Relaxed surfaces of MgTe (P63/mmc)

Miller indices refer to the conventional cell with roughly a = 4.2 Å, c = 6.8 Å. A slab's termination, or an adsorbate's site, needn't be the most stable one. Unless it was free, the lattice is the bulk crystal's, which may come from another functional.

A (11-22) slab (14 Mg and 14 Te atoms), relaxed in r2SCAN+rVV10:
28
Lattice="7.2586 0 0 0 8.0212 0 0 0 26.8265" pbc="T T F"
Mg 0.403 7.728 7.849
Te 2.484 1.375 7.876
Te 1.177 5.212 7.886
Mg 0.184 2.844 9.121
Mg 3.322 6.716 9.062
Te 4.851 4.373 9.745
Te 5.906 0.38 9.795
Mg 3.493 1.877 10.588
Mg 7.23 5.755 10.665
Te 1.211 3.292 11.699
Te 2.371 7.312 11.669
Mg 3.725 4.749 12.424
Mg 7.182 0.727 12.49
Te 4.813 2.184 13.413
Te 6.056 6.195 13.413
Mg 7.182 3.642 14.337
Mg 3.725 7.641 14.403
Te 1.211 1.076 15.128
Te 2.371 5.078 15.158
Mg 3.493 2.491 16.239
Mg 7.23 6.635 16.161
Te 5.906 3.989 17.032
Te 4.851 8.017 17.082
Mg 0.184 1.525 17.705
Mg 3.322 5.673 17.764
Te 1.177 7.178 18.941
Te 2.484 2.993 18.95
Mg 0.403 4.662 18.977
